Relaxed surfaces of ScHfGe (I4/mmm)

Miller indices refer to the conventional cell with roughly a = 4.0 Å, c = 14.9 Å. A slab's termination, or an adsorbate's site, needn't be the most stable one. Unless it was free, the lattice is the bulk crystal's, which may come from another functional.

A (001) slab (4 Ge, 4 Hf and 4 Sc atoms), relaxed in r2SCAN:
12
Lattice="4.0315 0 0 0 4.0315 0 0 0 27.7972" pbc="T T F"
Sc 0 0 7.61
Ge 2.016 2.016 8.034
Hf 2.016 0 10.126
Hf 0 2.016 10.126
Ge 2.016 2.016 12.196
Sc 0 0 12.804
Sc 2.016 2.016 14.994
Ge 0 0 15.601
Hf 2.016 0 17.671
Hf 0 2.016 17.671
Ge 0 0 19.763
Sc 2.016 2.016 20.187
